Relaxed structures: Au(001) on ZrO2(111) (baddeleyite structure)

The metal film is strained to fit the substrate, and the learned potential PET-MAD placed it. DFT then relaxed the substrate's upper half and the film's two nearest planes, with the rest of the film rigid.

The substrate's slab alone (48 O and 24 Zr atoms), relaxed in r2SCAN+rVV10:
72
Lattice="4.1843 6.7435 0 -10.4719 6.7435 0 0 0 27.3507" pbc="T T F"
O -4.007 3.567 5.5
O -7.151 10.31 5.5
O -1.075 2.902 5.769
O -6.321 5.459 5.839
O 1.007 5.459 5.839
O -4.219 9.646 5.769
O -2.502 6.27 6.024
O -5.646 13.013 6.024
Zr -4.341 5.273 6.437
Zr 2.987 5.273 6.437
Zr -0.751 4.881 6.503
Zr -3.895 11.625 6.503
Zr -2.982 2.312 6.693
Zr -6.126 9.055 6.693
Zr 0.361 1.599 6.773
Zr -2.783 8.342 6.773
O -4.689 7.441 7.093
O 2.639 7.441 7.093
O -8.041 8.318 7.156
O -0.713 8.318 7.156
O -2.702 4.117 7.619
O -5.846 10.86 7.619
O 0.308 3.471 7.751
O -2.835 10.215 7.751
O -7.862 5.826 8.326
O -0.534 5.826 8.326
O -4.878 5.175 8.499
O 2.45 5.175 8.499
O 0.43 0.945 8.73
O -2.714 7.689 8.73
O -6.108 8.602 8.908
O 1.22 8.602 8.908
Zr -8.02 7.625 9.282
Zr -0.692 7.625 9.282
Zr -4.595 7.146 9.359
Zr 2.733 7.146 9.359
Zr -6.757 4.445 9.516
Zr 0.571 4.445 9.516
Zr -3.329 3.961 9.652
Zr -6.473 10.704 9.652
O -8.329 9.719 9.977
O -1.001 9.719 9.977
O -1.299 3.893 10.163
O -4.442 10.636 10.163
O -6.472 6.41 10.381
O 0.857 6.41 10.381
O -3.486 5.771 10.563
O -6.629 12.514 10.563
O -1.187 1.373 11.14
O -4.33 8.116 11.14
O -8.646 7.471 11.265
O -1.318 7.471 11.265
O -3.294 3.286 11.754
O 0.686 4.139 11.779
O -6.438 10.03 11.754
O -2.457 10.882 11.779
Zr -1.218 3.243 12.121
Zr -4.361 9.987 12.121
Zr -8.354 9.27 12.192
Zr -1.026 9.27 12.192
Zr -6.996 6.31 12.443
Zr 0.332 6.31 12.443
Zr -3.265 6.711 12.382
Zr 4.063 6.711 12.382
O -1.498 5.314 12.862
O -4.642 12.057 12.862
O -5.019 6.122 13.049
O 2.309 6.122 13.049
O 0.211 1.943 13.122
O -2.933 8.687 13.122
O -7.326 8.016 13.381
O 0.002 8.016 13.381

The strained film alone (48 Au atoms), relaxed in r2SCAN+rVV10:
48
Lattice="4.1843 6.7435 0 -10.4719 6.7435 0 0 0 27.3507" pbc="T T F"
Au -2.262 3.775 15.491
Au 0.529 4.337 15.491
Au -5.753 6.022 15.491
Au -2.961 6.584 15.491
Au -0.17 7.146 15.491
Au 2.622 7.708 15.491
Au -9.243 8.27 15.491
Au -6.452 8.832 15.491
Au -3.66 9.394 15.491
Au -0.869 9.956 15.491
Au -7.151 11.642 15.491
Au -4.36 12.204 15.491
Au -0.516 2.654 17.543
Au -4.006 4.902 17.543
Au -1.215 5.464 17.543
Au 1.576 6.026 17.543
Au -7.497 7.15 17.543
Au -4.706 7.712 17.543
Au -1.914 8.274 17.543
Au 0.877 8.836 17.543
Au -8.196 9.96 17.543
Au -5.405 10.522 17.543
Au -2.613 11.083 17.543
Au -6.104 13.331 17.543
Au -2.256 3.786 19.601
Au 0.536 4.348 19.601
Au -5.746 6.033 19.601
Au -2.955 6.595 19.601
Au -0.163 7.157 19.601
Au 2.628 7.719 19.601
Au -9.237 8.281 19.601
Au -6.446 8.843 19.601
Au -3.654 9.405 19.601
Au -0.863 9.967 19.601
Au -7.145 11.653 19.601
Au -4.353 12.215 19.601
Au -0.51 2.662 21.651
Au -4.001 4.909 21.651
Au -1.21 5.472 21.651
Au 1.582 6.033 21.651
Au -7.492 7.157 21.651
Au -4.7 7.719 21.651
Au -1.909 8.281 21.651
Au 0.883 8.843 21.651
Au -8.191 9.967 21.651
Au -5.399 10.529 21.651
Au -2.608 11.091 21.651
Au -6.099 13.339 21.651
